Relaxed surfaces of TaGe2 (P6222)

Miller indices refer to the conventional cell with roughly a = 4.9 Å, c = 6.7 Å. A slab's termination, or an adsorbate's site, needn't be the most stable one. Unless it was free, the lattice is the bulk crystal's, which may come from another functional.

A (10-11) slab (18 Ge and 9 Ta atoms), relaxed in PBEsol with the first 12 atoms held:
27
Lattice="4.941 0 0 2.4705 7.9763 0 0 0 25.1222" pbc="T T F"
Ge 4.941 3.034 10.45
Ge 6.157 5.304 11.061
Ge 6.157 7.951 11.08
Ge 2.471 2.245 11.692
Ta 3.706 4.533 12.274
Ge 3.725 7.198 12.265
Ta 4.941 1.492 12.876
Ge 1.255 3.762 13.488
Ta 6.176 6.427 13.478
Ge 2.471 0.739 14.061
Ge 3.686 3.009 14.672
Ge 3.686 5.655 14.691
Ge 1.322 2.015 7.512
Ge 3.746 7.392 7.47
Ge 5.01 4.478 8.069
Ge 3.692 1.456 8.538
Ta 6.213 6.833 8.731
Ta 2.497 3.749 9.313
Ge 3.723 6.058 9.787
Ta 1.21 0.733 9.986
Ge 2.491 7.92 15.469
Ta 1.213 2.277 15.814
Ge 6.229 4.867 16.225
Ta 4.983 7.173 16.375
Ta 3.747 4.115 16.943
Ge 3.517 1.536 17.168
Ge 2.618 6.479 17.705

A (10-13) slab (36 Ge and 18 Ta atoms), relaxed in PBEsol:
54
Lattice="4.941 0 0 2.4705 14.4949 0 0 0 28.1583" pbc="T T F"
Ge 3.626 0.087 7.559
Ta 3.606 13.653 8.339
Ge 4.855 3.311 8.454
Ge 6.155 12.222 8.697
Ge 3.565 11.133 9.21
Ta 2.48 2.012 9.297
Ge 3.728 6.074 9.364
Ge 4.935 0.939 9.738
Ta 1.287 4.933 10.209
Ta 6.237 9.935 10.181
Ge 3.789 8.565 10.388
Ge 4.996 13.971 10.475
Ge 3.745 3.788 10.745
Ge 6.173 7.36 11.08
Ta 2.488 12.794 11.13
Ge 1.195 2.521 11.504
Ge 4.909 11.514 11.678
Ta 3.669 1.245 12.106
Ta 3.788 6.048 12.152
Ge 2.543 10.183 12.384
Ge 1.263 4.87 12.825
Ge 3.719 14.462 12.757
Ta 4.97 8.947 12.974
Ge 6.136 13.185 13.402
Ge 3.754 3.583 13.467
Ge 2.439 7.722 13.621
Ta 3.716 11.937 14.039
Ta 1.245 2.272 14.12
Ge 4.909 6.488 14.538
Ge 6.225 10.627 14.691
Ge 3.666 1.025 14.756
Ta 2.5 5.263 15.184
Ge 3.733 9.34 15.334
Ge 3.719 14.242 15.401
Ge 5.013 4.027 15.774
Ta 6.259 8.162 16.007
Ta 6.139 12.965 16.052
Ge 2.438 2.695 16.48
Ge 3.665 11.688 16.654
Ta 4.958 1.415 17.028
Ge 3.702 6.851 17.078
Ge 6.215 10.422 17.413
Ge 2.525 0.238 17.683
Ge 1.318 5.644 17.77
Ta 3.757 9.276 17.949
Ta 3.765 4.275 17.977
Ge 2.464 13.271 18.42
Ge 6.198 8.136 18.795
Ge 1.093 3.077 18.949
Ta 4.95 12.198 18.862
Ge 3.684 1.988 19.461
Ge 2.384 10.899 19.704
Ta 1.136 0.557 19.819
Ge 6.096 14.124 20.599
